Relaxed structures: Sb2Se

In Sb2Se, one Sb atom in 24 (site 3 of 3) was replaced by Ge or Pb. All runs used one cell of 36 atoms, in which the atoms and the lattice relaxed.

Ge substituting for Sb (site 3 of 3) in Sb2Se (P-3m1), 1 in 24, relaxed in r2SCAN+D3(BJ):
{"group": "P3m1", "cell": {"a": 8.297, "c": 17.21}, "sites": [["Ge", "1a", 0, 0, 0.4254], ["Sb", "1a", 0, 0, 0.1035], ["Sb", "1b", "1/3", "2/3", 0.5722], ["Sb", "1b", "1/3", "2/3", 0.8931], ["Sb", "1c", "2/3", "1/3", 0.3373], ["Sb", "1c", "2/3", "1/3", 0.6589], ["Sb", "3d", 0.0009, 0.5004, 0.1069], ["Sb", "3d", 0.0011, 0.5006, 0.4268], ["Sb", "3d", 0.1597, 0.3194, 0.3408], ["Sb", "3d", 0.1658, 0.3316, 0.6622], ["Sb", "3d", 0.3297, 0.1649, 0.5691], ["Sb", "3d", 0.3332, 0.1666, 0.8961], ["Se", "1a", 0, 0, 0.8094], ["Se", "1b", "1/3", "2/3", 0.1936], ["Se", "1c", "2/3", "1/3", 0.0002], ["Se", "3d", 0.0006, 0.5003, 0.8085], ["Se", "3d", 0.1658, 0.3316, 0], ["Se", "3d", 0.3339, 0.167, 0.1917]]}

Ge substituting for Sb (site 3 of 3) in Sb2Se (P-3m1), 1 in 24, relaxed in rVV10:
{"group": "P3m1", "cell": {"a": 8.503, "c": 17.285}, "sites": [["Ge", "1a", 0, 0, 0.4254], ["Sb", "1a", 0, 0, 0.106], ["Sb", "1b", "1/3", "2/3", 0.5742], ["Sb", "1b", "1/3", "2/3", 0.8919], ["Sb", "1c", "2/3", "1/3", 0.3347], ["Sb", "1c", "2/3", "1/3", 0.6616], ["Sb", "3d", 0.0014, 0.5007, 0.4251], ["Sb", "3d", 0.0017, 0.5009, 0.1084], ["Sb", "3d", 0.1594, 0.3188, 0.3386], ["Sb", "3d", 0.1658, 0.3317, 0.6651], ["Sb", "3d", 0.3293, 0.1646, 0.571], ["Sb", "3d", 0.3339, 0.167, 0.8938], ["Se", "1a", 0, 0, 0.8062], ["Se", "1b", "1/3", "2/3", 0.1965], ["Se", "1c", "2/3", "1/3", 0.9996], ["Se", "3d", 0.1664, 0.3329, 0.9997], ["Se", "3d", 0.3333, 0.1666, 0.1943], ["Se", "3d", 0.5002, 0.0003, 0.8053]]}

Pb substituting for Sb (site 3 of 3) in Sb2Se (P-3m1), 1 in 24, relaxed in r2SCAN+D3(BJ) (doubtful):
{"group": "P3m1", "cell": {"a": 8.342, "c": 17.214}, "sites": [["Pb", "1a", 0, 0, 0.4339], ["Sb", "1a", 0, 0, 0.1036], ["Sb", "1b", "1/3", "2/3", 0.5726], ["Sb", "1b", "1/3", "2/3", 0.894], ["Sb", "1c", "2/3", "1/3", 0.3352], ["Sb", "1c", "2/3", "1/3", 0.6662], ["Sb", "3d", 0.0006, 0.5003, 0.1058], ["Sb", "3d", 0.0038, 0.5019, 0.4229], ["Sb", "3d", 0.1658, 0.3316, 0.3347], ["Sb", "3d", 0.167, 0.334, 0.6644], ["Sb", "3d", 0.3328, 0.1664, 0.8963], ["Sb", "3d", 0.3343, 0.1672, 0.5743], ["Se", "1a", 0, 0, 0.8096], ["Se", "1b", "1/3", "2/3", 0.192], ["Se", "1c", "2/3", "1/3", 0.9993], ["Se", "3d", 0.0008, 0.5004, 0.8096], ["Se", "3d", 0.1657, 0.3314, 0.9995], ["Se", "3d", 0.3347, 0.1673, 0.1903]]}

Pb substituting for Sb (site 3 of 3) in Sb2Se (P-3m1), 1 in 24, relaxed in rVV10:
{"group": "P3m1", "cell": {"a": 8.545, "c": 17.337}, "sites": [["Pb", "1a", 0, 0, 0.4328], ["Sb", "1a", 0, 0, 0.1054], ["Sb", "1b", "1/3", "2/3", 0.575], ["Sb", "1b", "1/3", "2/3", 0.8929], ["Sb", "1c", "2/3", "1/3", 0.3335], ["Sb", "1c", "2/3", "1/3", 0.6681], ["Sb", "3d", 0.0011, 0.5006, 0.107], ["Sb", "3d", 0.0038, 0.5019, 0.4221], ["Sb", "3d", 0.1661, 0.3323, 0.3328], ["Sb", "3d", 0.1668, 0.3336, 0.6671], ["Sb", "3d", 0.3334, 0.1667, 0.8943], ["Sb", "3d", 0.3338, 0.1669, 0.5759], ["Se", "1a", 0, 0, 0.8069], ["Se", "1b", "1/3", "2/3", 0.1947], ["Se", "1c", "2/3", "1/3", 0.9988], ["Se", "3d", 0.0001, 0.5, 0.8068], ["Se", "3d", 0.1663, 0.3326, 0.9991], ["Se", "3d", 0.3341, 0.167, 0.1922]]}
